Relaxed structures from a DFT study of the etch step (*O)2SiF2 + NH3(g) → (*O)SiF2(NH2) + *OH (NH3 breaking the Si-O back bond) on α-quartz SiO2(0001) with 9.7 geminal silanols per nm²

They can include metastable forms, forms that only their symmetry keeps from distorting, and reference structures, such as a clean host or a free molecule. Many lattices were held, and may come from another functional. Learned potentials proposed many of the starting structures, and made any amorphous part.

A slab (2 F, 29 H, 1 N, 82 O and 35 Si atoms), relaxed in r2SCAN+rVV10 with the first 56 atoms held:
149
Lattice="12.8783 0 0 -6.4392 11.153 0 0 0 25" pbc="T T F"
O 4.898 0.035 6
H 0.004 0.703 6.009
O 0.299 1.628 6
H 8.283 2.296 6.009
O 8.578 3.221 6
H 3.683 3.89 6.009
O 3.978 4.815 6
H -0.916 5.483 6.009
O -0.621 6.408 6
H 7.363 7.076 6.009
O 7.658 8.001 6
H 2.764 8.669 6.009
O 3.058 9.595 6
H -1.836 10.263 6.009
H 6.634 0.006 6.192
H 2.035 1.599 6.192
H 10.314 3.192 6.192
H 5.714 4.786 6.192
H 1.115 6.379 6.192
H -3.484 7.972 6.192
H 4.794 9.565 6.192
O 7.541 0.274 6.441
O 2.942 1.867 6.441
O -1.658 3.46 6.441
O 6.621 5.053 6.441
O 2.022 6.647 6.441
O -2.578 8.24 6.441
O 5.701 9.833 6.441
Si 4.106 0.968 7.098
Si -0.493 2.562 7.098
Si 7.786 4.155 7.098
Si 3.187 5.748 7.098
Si -1.413 7.341 7.098
Si 6.866 8.935 7.098
Si 2.267 10.528 7.098
O 9.677 0.513 7.697
O 5.077 2.107 7.697
O 0.478 3.7 7.697
O 8.757 5.293 7.697
O 4.157 6.887 7.697
O -0.442 8.48 7.697
O -5.042 10.073 7.697
O -0.869 1.538 8.291
O 7.41 3.131 8.291
O 2.81 4.724 8.291
O -1.789 6.317 8.291
O 6.49 7.911 8.291
O 1.891 9.504 8.291
O -2.709 11.097 8.291
Si 10.744 0.739 8.89
Si 6.144 2.333 8.89
Si 1.545 3.926 8.89
Si -3.054 5.519 8.89
Si 5.225 7.113 8.89
Si 0.625 8.706 8.89
Si -3.974 10.299 8.89
O 6.627 0.911 9.477
O 2.059 2.519 9.495
O 10.301 4.101 9.486
O 5.706 5.693 9.476
O 1.083 7.284 9.493
O -3.507 8.885 9.498
O 4.797 10.469 9.467
O 10.059 1.571 10.09
O 5.471 3.165 10.098
O 0.859 4.761 10.095
O 9.138 6.36 10.092
O 4.504 7.934 10.072
O -0.063 9.539 10.091
O -4.639 11.136 10.114
Si 1.745 1.496 10.695
Si 10.021 3.066 10.698
Si 5.437 4.665 10.694
Si 0.824 6.256 10.715
Si -3.774 7.848 10.714
Si 4.457 9.431 10.659
Si -0.111 11.035 10.686
O 4.858 0.107 11.32
O 0.274 1.684 11.322
O 2.982 9.684 11.258
O 8.565 3.279 11.361
O 3.98 4.861 11.361
O -0.606 6.479 11.434
O 7.652 8.093 11.387
O -1.715 3.291 11.819
O 6.581 4.92 11.805
O 1.986 6.488 11.815
O -2.623 8.087 11.821
O 5.549 9.614 11.826
O 7.426 0.106 11.851
O 2.836 1.631 11.889
H -4.614 10.657 12.251
Si 2.324 10.576 12.436
Si 4.191 0.986 12.498
Si -0.425 2.59 12.477
Si 7.875 4.23 12.478
Si 3.279 5.797 12.48
Si -1.351 7.404 12.542
Si 6.876 8.99 12.494
O 9.819 0.529 12.937
O 5.233 2.098 13.008
O 0.673 3.658 12.976
O 8.959 5.307 12.983
O 4.348 6.889 12.987
O -5.036 10.208 12.991
O -0.317 8.52 13.092
O 1.967 9.662 13.718
O 3.816 0.047 13.753
O -0.854 1.698 13.751
O 7.402 3.391 13.772
O 2.831 4.945 13.777
O -1.819 6.574 13.839
O 6.488 8.169 13.817
Si 10.745 0.829 14.24
Si 6.18 2.468 14.281
Si 1.592 4.023 14.264
Si -2.99 5.55 14.307
Si 5.258 7.229 14.293
Si 0.733 8.798 14.297
O -2.091 4.28 14.792
F -3.43 8.959 14.781
O 4.985 10.697 14.928
O 6.969 1.235 14.965
O 2.344 2.776 14.965
O 6.009 5.968 14.965
O 1.43 7.497 14.952
Si -3.417 10.526 14.974
H 10.358 3.459 15.114
H 1.012 6.622 15.116
H 4.561 9.84 15.135
H -5.715 11.09 15.061
H 6.612 0.354 15.202
H 1.932 1.895 15.175
H -0.304 4.714 15.21
H 5.595 5.109 15.182
H 8.901 1.602 15.255
O 9.865 1.752 15.263
H 4.294 3.153 15.279
O 5.252 3.337 15.31
O 0.655 4.913 15.268
H 3.364 7.849 15.306
O 4.312 8.079 15.323
H 8.018 6.19 15.352
O 0.046 9.778 15.412
N 1.609 0.159 15.508
O 8.968 6.083 15.514
H -0.755 9.532 15.887
F -2.438 10.697 16.234
H 1.487 0.144 16.515

A slab (2 F, 29 H, 1 N, 82 O and 35 Si atoms), relaxed in r2SCAN+rVV10 with the first 56 atoms held:
149
Lattice="12.8783 0 0 -6.4392 11.153 0 0 0 25" pbc="T T F"
O 4.898 0.035 6
H 0.004 0.703 6.009
O 0.299 1.628 6
H 8.283 2.296 6.009
O 8.578 3.221 6
H 3.683 3.89 6.009
O 3.978 4.815 6
H -0.916 5.483 6.009
O -0.621 6.408 6
H 7.363 7.076 6.009
O 7.658 8.001 6
H 2.764 8.669 6.009
O 3.058 9.595 6
H -1.836 10.263 6.009
H 6.634 0.006 6.192
H 2.035 1.599 6.192
H 10.314 3.192 6.192
H 5.714 4.786 6.192
H 1.115 6.379 6.192
H -3.484 7.972 6.192
H 4.794 9.565 6.192
O 7.541 0.274 6.441
O 2.942 1.867 6.441
O -1.658 3.46 6.441
O 6.621 5.053 6.441
O 2.022 6.647 6.441
O -2.578 8.24 6.441
O 5.701 9.833 6.441
Si 4.106 0.968 7.098
Si -0.493 2.562 7.098
Si 7.786 4.155 7.098
Si 3.187 5.748 7.098
Si -1.413 7.341 7.098
Si 6.866 8.935 7.098
Si 2.267 10.528 7.098
O 9.677 0.513 7.697
O 5.077 2.107 7.697
O 0.478 3.7 7.697
O 8.757 5.293 7.697
O 4.157 6.887 7.697
O -0.442 8.48 7.697
O -5.042 10.073 7.697
O -0.869 1.538 8.291
O 7.41 3.131 8.291
O 2.81 4.724 8.291
O -1.789 6.317 8.291
O 6.49 7.911 8.291
O 1.891 9.504 8.291
O -2.709 11.097 8.291
Si 10.744 0.739 8.89
Si 6.144 2.333 8.89
Si 1.545 3.926 8.89
Si -3.054 5.519 8.89
Si 5.225 7.113 8.89
Si 0.625 8.706 8.89
Si -3.974 10.299 8.89
O 6.612 0.911 9.491
O 2.058 2.53 9.525
O 10.298 4.105 9.497
O 5.705 5.695 9.479
O 1.087 7.289 9.501
O -3.481 8.887 9.48
O 4.809 10.468 9.452
O 10.05 1.568 10.088
O 5.479 3.166 10.101
O 0.851 4.767 10.088
O 9.141 6.383 10.094
O 4.49 7.93 10.065
O -0.066 9.536 10.091
O -4.653 11.143 10.084
Si 4.435 9.432 10.634
Si 1.75 1.47 10.711
Si 10 3.061 10.696
Si 5.435 4.664 10.693
Si 0.829 6.254 10.716
Si -3.745 7.881 10.718
Si -0.133 11.027 10.693
O 2.949 9.72 11.186
O 4.834 0.075 11.331
O 0.267 1.7 11.307
O 8.54 3.282 11.343
O 3.976 4.845 11.36
O 7.722 8.212 11.439
O -0.592 6.466 11.454
O -1.755 3.274 11.84
O 6.572 4.933 11.81
O 1.988 6.476 11.823
O -2.577 8.103 11.81
O 5.485 9.598 11.834
O 7.393 0.1 11.872
O 2.836 1.64 11.912
Si 2.322 10.582 12.399
Si 4.161 0.945 12.512
Si -0.442 2.586 12.457
Si 7.864 4.231 12.469
Si 3.278 5.776 12.481
Si -1.33 7.407 12.549
Si 6.855 9.071 12.502
O 9.803 0.552 12.901
O 5.223 2.04 13.039
O 0.622 3.679 12.978
O 8.959 5.295 12.982
O 4.345 6.855 13.001
O -5.205 10.403 12.967
O -0.297 8.515 13.116
H -5.794 11.045 13.395
O -0.82 1.635 13.718
O 2.033 9.626 13.665
O 3.839 0.013 13.804
O 7.393 3.381 13.757
O 2.822 4.904 13.772
O -1.829 6.589 13.846
O 6.481 8.166 13.785
Si 10.74 0.806 14.208
Si 6.194 2.438 14.279
Si 1.542 4.048 14.254
Si -2.99 5.549 14.3
Si 5.274 7.222 14.283
Si 0.783 8.815 14.29
F -3.721 8.872 14.56
O -2.081 4.286 14.79
Si -3.385 10.36 14.931
O 4.945 10.656 14.874
O 7.003 1.245 15.004
O 2.259 2.769 14.973
O 6.048 5.969 14.956
O 1.474 7.51 14.955
H 6.749 0.299 15.141
H 10.377 3.452 15.092
H 1.025 6.659 15.142
H 4.523 9.803 15.097
H 8.923 1.626 15.23
O 9.891 1.763 15.228
H 4.312 3.173 15.242
H -0.339 4.751 15.199
H 5.636 5.113 15.18
H 1.73 2.03 15.297
O 5.27 3.31 15.32
O 0.625 4.936 15.27
H 8.015 6.175 15.341
H 3.374 7.819 15.295
O 4.323 8.046 15.33
F 1.77 0.018 15.418
O 0.138 9.824 15.388
O 8.966 6.077 15.512
H -0.803 9.766 15.721
N -2.356 10.164 16.297
H -2.145 10.996 16.837
H -2.657 9.435 16.936

A slab (2 F, 29 H, 1 N, 82 O and 35 Si atoms), relaxed in r2SCAN+rVV10 with the first 56 atoms held:
149
Lattice="12.8783 0 0 -6.4392 11.153 0 0 0 25" pbc="T T F"
O 4.898 0.035 6
H 0.004 0.703 6.009
O 0.299 1.628 6
H 8.283 2.296 6.009
O 8.578 3.222 6
H 3.683 3.89 6.009
O 3.978 4.815 6
H -0.916 5.483 6.009
O -0.621 6.408 6
H 7.363 7.076 6.009
O 7.658 8.001 6
H 2.764 8.669 6.009
O 3.058 9.595 6
H -1.836 10.263 6.009
H 6.634 0.006 6.192
H 2.035 1.599 6.192
H 10.314 3.192 6.192
H 5.714 4.786 6.192
H 1.115 6.379 6.192
H -3.484 7.972 6.192
H 4.794 9.565 6.192
O 7.541 0.274 6.441
O 2.942 1.867 6.441
O -1.658 3.46 6.441
O 6.621 5.054 6.441
O 2.022 6.647 6.441
O -2.578 8.24 6.441
O 5.701 9.833 6.441
Si 4.106 0.968 7.098
Si -0.493 2.562 7.098
Si 7.786 4.155 7.098
Si 3.186 5.748 7.098
Si -1.413 7.342 7.098
Si 6.866 8.935 7.098
Si 2.267 10.528 7.098
O 9.677 0.514 7.697
O 5.077 2.107 7.697
O 0.478 3.7 7.697
O 8.757 5.293 7.697
O 4.157 6.887 7.697
O -0.442 8.48 7.697
O -5.042 10.073 7.697
O -0.869 1.538 8.291
O 7.41 3.131 8.291
O 2.81 4.724 8.291
O -1.789 6.317 8.291
O 6.49 7.911 8.291
O 1.891 9.504 8.291
O -2.709 11.097 8.291
Si 10.744 0.739 8.89
Si 6.144 2.333 8.89
Si 1.545 3.926 8.89
Si -3.054 5.519 8.89
Si 5.224 7.113 8.89
Si 0.625 8.706 8.89
Si -3.974 10.299 8.89
O 6.623 0.912 9.485
O 2.032 2.521 9.516
O 10.3 4.101 9.488
O 5.706 5.695 9.478
O 1.086 7.286 9.497
O -3.495 8.885 9.486
O 4.795 10.467 9.462
O 10.062 1.568 10.094
O 5.477 3.166 10.1
O 0.861 4.765 10.094
O 9.144 6.375 10.096
O 4.505 7.932 10.075
O -0.056 9.538 10.094
O -4.65 11.141 10.09
Si 1.768 1.473 10.712
Si 10.025 3.064 10.697
Si 5.445 4.665 10.696
Si 0.838 6.255 10.719
Si -3.74 7.869 10.721
Si 4.454 9.431 10.654
Si -0.113 11.031 10.692
O 4.857 0.079 11.327
O 2.981 9.688 11.256
O 0.308 1.631 11.401
O 8.576 3.277 11.371
O 3.992 4.853 11.372
O -0.58 6.463 11.459
O 7.724 8.16 11.453
O -1.696 3.284 11.805
O 6.594 4.925 11.8
O 2.005 6.486 11.815
O -2.565 8.099 11.8
O 5.544 9.624 11.821
O 7.427 0.105 11.857
O 2.873 1.665 11.879
Si 2.329 10.581 12.436
Si 4.18 0.952 12.505
Si -0.419 2.599 12.491
Si 7.88 4.232 12.481
Si 3.29 5.79 12.488
Si 6.881 9.044 12.51
Si -1.324 7.405 12.55
H 0.787 0.032 12.819
O 9.826 0.536 12.935
O 5.248 2.037 13.034
O 0.666 3.674 12.992
O 8.966 5.306 12.99
O 4.356 6.882 12.997
O -5.162 10.369 13
O -0.29 8.515 13.112
O 1.992 9.669 13.725
O 3.793 0.022 13.763
O -0.846 1.689 13.759
O 7.401 3.388 13.768
O 2.84 4.935 13.784
O -1.82 6.588 13.847
O 6.493 8.174 13.806
Si 10.738 0.832 14.248
Si 6.193 2.451 14.288
Si 1.596 4.026 14.276
Si -2.983 5.555 14.31
Si 5.273 7.232 14.292
Si 0.758 8.809 14.313
F -3.671 8.887 14.495
O -2.077 4.285 14.789
Si -3.524 10.416 14.868
O 4.983 10.701 14.934
O 7.007 1.245 14.997
O 2.334 2.763 14.969
O 6.025 5.974 14.971
O 1.465 7.514 14.972
H 10.368 3.471 15.121
H 1.041 6.645 15.148
H 4.569 9.835 15.132
H 6.675 0.346 15.208
H 1.919 1.89 15.186
H -0.289 4.728 15.229
H 5.612 5.113 15.18
H -5.781 11.037 15.238
H 8.895 1.612 15.26
O 9.862 1.758 15.267
H 4.306 3.143 15.273
O 5.262 3.327 15.309
O 0.671 4.919 15.287
H 3.383 7.856 15.311
O 4.33 8.087 15.322
H 8.026 6.188 15.36
O 0.067 9.794 15.419
O 8.975 6.074 15.524
N 1.599 0.103 15.556
H -0.815 9.628 15.777
F -2.514 10.33 16.124
H 1.611 0.102 16.57
